Relaxed structures from a DFT study of one Pb atom on free-standing graphene with a divacancy whose 4 rim atoms each carry one H

They can include metastable forms and reference structures, such as a clean host or a free molecule. Learned potentials proposed many of the starting structures, and made any amorphous part.

A slab (C70H4Pb), relaxed in r2SCAN+rVV10:
75
Lattice="14.7285 0 0 -7.3642 12.7552 0 0 0 14" pbc="T T F"
H 13.725 0.109 5.768
H -6.769 11.942 5.773
C 6.72 10.2 5.934
C 5.472 10.921 5.931
C 5.502 8.103 5.955
C 4.265 8.817 5.954
C 6.731 8.791 5.963
C 4.246 10.225 5.96
C 6.752 6.004 6.145
C 5.517 6.7 6.073
C 3.043 8.129 6.072
C 7.974 8.12 6.092
C 1.822 8.85 6.145
C 1.82 10.268 6.148
C 7.924 10.929 6.14
C 3.044 10.966 6.087
C 5.501 12.328 6.134
C 4.289 6.009 6.176
C 3.058 6.72 6.176
C 7.981 6.711 6.151
C 9.196 8.852 6.239
C 3.067 12.391 6.232
C 9.208 0.345 6.309
C 11.665 0.335 6.306
C 7.992 2.473 6.344
C 5.534 3.895 6.329
C 7.988 3.885 6.307
C 4.303 4.608 6.323
C 6.76 4.593 6.253
C 9.219 4.592 6.322
C 1.838 6.031 6.324
C 9.212 6.008 6.263
C 0.605 6.741 6.332
C 10.429 6.727 6.312
C -4.307 8.148 6.316
C -1.855 8.159 6.35
C 0.596 8.151 6.255
C -0.63 8.862 6.311
C -5.544 10.271 6.314
C -0.634 10.281 6.324
C 0.596 10.982 6.261
C 0.61 12.396 6.307
C 6.751 0.352 6.374
C 6.761 1.771 6.375
C 9.223 1.761 6.358
C 5.539 2.484 6.417
C 10.458 2.461 6.427
C 10.446 3.886 6.41
C 11.665 4.609 6.434
C -3.072 6.024 6.378
C -0.619 6.04 6.42
C -1.848 6.742 6.379
C -3.088 8.868 6.365
C -3.099 10.288 6.433
C -1.858 10.99 6.413
C -1.842 12.407 6.434
C 11.688 1.747 6.497
C 3.084 3.923 6.489
C 1.854 4.633 6.49
C -4.332 10.996 6.504
C 4.304 0.37 6.555
C 4.311 1.787 6.551
C -1.833 3.913 6.554
C -0.61 4.628 6.552
C 3.099 2.52 6.65
C 12.914 2.498 6.694
C 0.631 3.945 6.651
C -4.294 12.434 6.699
C 1.898 1.836 6.913
C 0.64 2.562 6.913
C 1.944 0.451 7.002
C -0.583 1.909 6.998
H 14.163 0.882 7.291
H -6.317 12.708 7.298
Pb 6.446 11.174 8.232

A slab (C70H4Pb), relaxed in r2SCAN+rVV10:
75
Lattice="14.7285 0 0 -7.3642 12.7552 0 0 0 14" pbc="T T F"
H 13.692 0.142 4.965
H -6.728 11.942 5.012
C 5.44 12.357 5.245
C 6.753 10.244 5.314
C 7.978 10.898 5.275
C 5.491 10.971 5.306
C 6.744 8.841 5.528
C 4.28 10.262 5.524
C 11.66 0.343 5.574
C 5.517 8.138 5.622
C 7.975 8.144 5.627
C 4.286 8.848 5.621
C -5.54 10.276 5.603
C 3.061 10.979 5.619
C 5.523 6.73 5.739
C 7.979 6.725 5.722
C 3.064 8.149 5.733
C 9.2 8.855 5.674
C 1.831 10.274 5.715
C 3.062 12.395 5.66
C 9.205 0.353 5.765
C 9.215 1.768 5.788
C 11.682 1.763 5.815
C 7.989 2.478 5.832
C 10.457 2.471 5.817
C 7.985 3.898 5.831
C 6.759 4.605 5.837
C 9.214 4.603 5.823
C -3.068 6.03 5.842
C 4.296 6.028 5.834
C 6.755 6.021 5.762
C 9.208 6.021 5.784
C 3.069 6.735 5.829
C 10.433 6.735 5.795
C -4.3 8.152 5.767
C -1.851 8.161 5.816
C 0.606 8.157 5.818
C -3.079 8.869 5.784
C -0.62 8.866 5.815
C 1.834 8.861 5.752
C -3.088 10.294 5.822
C -0.623 10.282 5.818
C -4.316 11.006 5.841
C 0.607 10.986 5.781
C 0.612 12.404 5.8
C 6.753 0.359 5.859
C 6.759 1.774 5.881
C 5.531 3.902 5.918
C 10.444 3.896 5.853
C 4.302 4.613 5.937
C 11.665 4.612 5.876
C -0.615 6.038 5.925
C 1.841 6.033 5.921
C -1.845 6.743 5.856
C 0.61 6.741 5.89
C -1.85 10.993 5.859
C -1.842 12.408 5.896
C 4.305 0.359 6.032
C 5.532 2.486 5.96
C -1.838 3.911 5.983
C -0.612 4.621 6.029
C 1.846 4.626 6.048
C 4.308 1.782 6.081
C 12.9 2.489 6.063
C 0.619 3.926 6.143
C 3.08 3.916 6.062
C -4.288 12.407 6.128
C 3.089 2.507 6.199
C 1.87 1.803 6.437
C -0.619 1.867 6.406
C 0.605 2.524 6.378
C 1.931 0.39 6.541
H 14.082 0.83 6.694
H -6.346 12.609 6.729
Pb 2.197 1.267 9.035

A slab (C70H4Pb), relaxed in r2SCAN+rVV10:
75
Lattice="14.7285 0 0 -7.3642 12.7552 0 0 0 14" pbc="T T F"
H 13.695 0.156 5.229
H -6.719 11.944 5.217
C 7.98 10.907 5.503
C 5.441 12.371 5.504
C 6.752 10.256 5.554
C 5.491 10.985 5.554
C 11.663 0.357 5.84
C 6.738 8.857 5.799
C 4.279 10.276 5.782
C 5.515 8.153 5.895
C 7.967 8.157 5.935
C 4.283 8.863 5.885
C -5.542 10.296 5.879
C 3.061 10.994 5.88
C 3.063 12.41 5.922
C 9.207 0.367 6.031
C 6.753 6.034 6.041
C 5.522 6.745 6.018
C 7.977 6.736 6.017
C 3.062 8.164 6.002
C 1.833 8.876 6.021
C 9.198 8.87 5.984
C 1.831 10.288 5.981
C 0.606 11.001 6.048
C 6.753 0.373 6.121
C 6.759 1.79 6.14
C 9.217 1.782 6.059
C 11.684 1.775 6.092
C 7.99 2.493 6.1
C 10.458 2.483 6.095
C 7.985 3.911 6.104
C 10.445 3.909 6.136
C 6.759 4.618 6.105
C 9.216 4.616 6.104
C -3.069 6.043 6.133
C 4.295 6.042 6.105
C 9.208 6.033 6.074
C 3.068 6.75 6.1
C 10.433 6.746 6.093
C -1.844 6.757 6.145
C -4.297 8.166 6.077
C -1.851 8.175 6.1
C 0.605 8.172 6.093
C -3.077 8.883 6.07
C -0.621 8.88 6.093
C -3.091 10.309 6.103
C -0.625 10.298 6.09
C -4.316 11.018 6.122
C -1.851 11.01 6.131
C 0.612 12.418 6.066
C 5.534 2.502 6.209
C 5.53 3.914 6.173
C 4.3 4.626 6.196
C 11.664 4.625 6.161
C 1.84 6.046 6.191
C -0.616 6.052 6.208
C 0.609 6.756 6.167
C -1.841 12.424 6.158
C 4.303 0.382 6.269
C 4.304 1.798 6.309
C 12.901 2.503 6.343
C -1.837 3.924 6.263
C 3.078 3.927 6.309
C -0.611 4.634 6.306
C 1.846 4.638 6.308
C 3.084 2.514 6.407
C 0.619 3.937 6.403
C -4.295 12.436 6.358
C 1.873 1.803 6.629
C 0.61 2.533 6.625
C 1.923 0.418 6.69
C -0.614 1.882 6.677
H 14.091 0.843 6.955
H -6.327 12.629 6.972
Pb 8.831 9.102 8.783

A slab (C70H4Pb), relaxed in r2SCAN+rVV10:
75
Lattice="14.7285 0 0 -7.3642 12.7552 0 0 0 14" pbc="T T F"
H 13.656 0.116 5.088
H -6.728 11.886 5.093
C 7.976 10.865 5.432
C 5.419 12.34 5.428
C 6.743 10.221 5.504
C 5.479 10.95 5.502
C 11.659 0.329 5.81
C 6.738 8.828 5.769
C -5.546 10.263 5.815
C 4.275 10.25 5.767
C 5.512 8.129 5.888
C 7.971 8.134 5.891
C 4.283 8.838 5.887
C 9.194 8.846 5.936
C 3.058 10.97 5.889
C 3.063 12.386 5.932
C 5.52 6.723 6.023
C 7.977 6.717 6.011
C 3.061 8.143 6.022
C 1.827 10.267 6.01
C 9.204 0.345 6.057
C 9.215 1.761 6.078
C 11.688 1.757 6.072
C 7.989 2.47 6.134
C 10.456 2.466 6.096
C 7.984 3.891 6.131
C 6.757 4.6 6.131
C 9.21 4.596 6.13
C 4.296 6.024 6.122
C 6.752 6.013 6.051
C 9.204 6.014 6.089
C 3.068 6.734 6.121
C 10.429 6.729 6.107
C -4.305 8.144 6.06
C -1.857 8.155 6.135
C 0.604 8.153 6.131
C -3.084 8.862 6.081
C -0.624 8.861 6.132
C 1.83 8.854 6.05
C -3.094 10.288 6.1
C -0.626 10.274 6.131
C -4.324 11.002 6.078
C 0.605 10.978 6.089
C 0.612 12.397 6.107
C 6.751 0.352 6.175
C 6.76 1.766 6.19
C 5.529 3.896 6.207
C 10.441 3.885 6.161
C 4.306 4.611 6.22
C 11.661 4.601 6.211
C -3.072 6.024 6.174
C 1.839 6.035 6.219
C -1.851 6.738 6.19
C 0.608 6.737 6.206
C -1.857 10.985 6.164
C -1.847 12.4 6.214
C 4.296 0.348 6.337
C 5.532 2.48 6.259
C -1.847 3.895 6.333
C 3.083 3.915 6.326
C 1.848 4.628 6.326
C -0.62 6.031 6.257
C 4.309 1.779 6.365
C 3.099 2.51 6.435
C 12.887 2.473 6.364
C 0.624 3.939 6.433
C -0.615 4.621 6.362
C -4.303 12.398 6.369
H 14.148 0.759 6.64
C 1.874 1.806 6.589
C 0.625 2.526 6.587
H -6.418 12.633 6.645
C 1.882 0.391 6.659
C -0.604 1.825 6.654
Pb 0.894 1.557 8.912

A slab (C70H4Pb), relaxed in r2SCAN+rVV10:
75
Lattice="14.7285 0 0 -7.3642 12.7552 0 0 0 14" pbc="T T F"
H 13.69 0.163 5.573
H -6.705 11.939 5.581
C 6.74 10.22 5.788
C 5.48 10.948 5.786
C 7.972 10.884 5.814
C 5.438 12.346 5.807
C 5.497 8.105 6.013
C 4.27 8.814 6.013
C 6.727 8.813 5.956
C 4.267 10.233 5.954
C 11.649 0.308 6.131
C 5.501 6.694 6.114
C 7.959 6.692 6.138
C 3.046 8.111 6.113
C 7.957 8.113 6.069
C -5.56 10.244 6.139
C 1.814 10.239 6.139
C 3.047 10.948 6.068
C 9.186 0.319 6.237
C 9.198 1.737 6.247
C 6.733 4.57 6.231
C 4.276 5.989 6.195
C 6.732 5.984 6.15
C 9.184 5.988 6.217
C 3.048 6.698 6.194
C 10.414 6.702 6.249
C -4.319 8.116 6.239
C 0.59 8.117 6.231
C 1.815 8.823 6.151
C 9.18 8.824 6.161
C 0.592 10.949 6.221
C 3.05 12.362 6.157
C 6.732 0.323 6.314
C 6.737 1.736 6.331
C 7.968 2.442 6.272
C 10.436 2.446 6.285
C 5.504 3.864 6.312
C 7.963 3.864 6.251
C 10.42 3.86 6.307
C 4.281 4.574 6.305
C 9.187 4.571 6.254
C -3.087 5.992 6.308
C 1.82 5.995 6.303
C -1.866 6.703 6.327
C 0.594 6.699 6.309
C -1.87 8.122 6.273
C -3.096 8.835 6.252
C -0.636 8.829 6.254
C -0.636 10.242 6.26
C -3.101 10.262 6.293
C -1.868 10.955 6.316
C 0.596 12.37 6.252
C 11.68 1.741 6.37
C 5.501 2.445 6.405
C 3.055 3.873 6.438
C 1.825 4.583 6.436
C 11.644 4.57 6.357
C -0.634 5.987 6.399
C -4.334 10.987 6.379
C -1.865 12.37 6.367
C -1.871 3.859 6.546
C 4.277 0.31 6.556
C 4.283 1.748 6.568
C 3.056 2.473 6.623
C 0.612 3.884 6.618
C -0.629 4.583 6.561
C 12.854 2.45 6.695
C -4.307 12.358 6.705
C 1.837 1.799 6.92
C 0.637 2.491 6.917
C 1.948 0.379 7.389
C -0.649 1.877 7.382
Pb 7.179 12.438 8.1
H 2.336 0.46 8.427
H -0.776 2.254 8.42

A slab (C70H4Pb), relaxed in r2SCAN+rVV10:
75
Lattice="14.7285 0 0 -7.3642 12.7552 0 0 0 14" pbc="T T F"
H 1.276 0.178 5.766
H -0.454 1.174 5.765
H 7.845 11.566 5.779
H 6.113 12.565 5.776
C 1.951 0.484 6.544
C -0.528 1.913 6.541
C 7.925 10.84 6.567
C 5.45 12.268 6.569
C 11.665 0.322 6.825
C 11.696 1.759 6.838
C 1.926 1.874 6.841
C 12.924 2.504 6.804
C 0.688 2.588 6.838
C -5.527 10.249 6.821
C -4.298 10.994 6.839
C -4.265 12.43 6.809
C 6.711 10.166 6.877
C 5.475 10.879 6.878
C 4.315 0.365 7.101
C 10.471 2.467 7.067
C -1.815 3.903 7.089
C 9.214 8.851 7.111
C -3.072 10.286 7.066
C 3.085 12.389 7.12
C 9.227 0.348 7.21
C 4.329 1.784 7.222
C 9.24 1.766 7.186
C 3.116 2.524 7.195
C 0.655 3.944 7.187
C 10.462 3.884 7.176
C -0.592 4.626 7.21
C 11.684 4.604 7.189
C -4.285 8.15 7.199
C 7.992 8.128 7.241
C 6.745 8.81 7.227
C -3.063 8.869 7.177
C 4.284 10.231 7.231
C -1.84 10.987 7.181
C 3.07 10.97 7.248
C -1.828 12.405 7.201
C 6.767 0.354 7.28
C 6.78 1.769 7.323
C 8.013 2.474 7.303
C 9.236 4.593 7.298
C -3.05 6.022 7.265
C -0.602 6.033 7.345
C 9.231 6.013 7.321
C -1.831 6.741 7.309
C 10.449 6.731 7.272
C -1.836 8.16 7.292
C -0.61 8.865 7.349
C -0.614 10.279 7.302
C 0.619 10.985 7.33
C 0.632 12.399 7.285
C 5.553 2.48 7.358
C 3.101 3.921 7.402
C 8.009 3.889 7.353
C 1.872 4.63 7.398
C 8.002 6.72 7.368
C 5.527 8.124 7.434
C 0.619 8.155 7.449
C 4.299 8.833 7.435
C 1.846 10.274 7.374
C 5.552 3.895 7.461
C 4.326 4.61 7.515
C 6.78 4.598 7.454
C 1.856 6.036 7.51
C 6.775 6.013 7.47
C 0.624 6.74 7.452
C 5.543 6.717 7.531
C 3.072 8.143 7.531
C 1.846 8.858 7.471
C 4.315 6.02 7.576
C 3.083 6.732 7.575
Pb 0.021 0.008 8.235
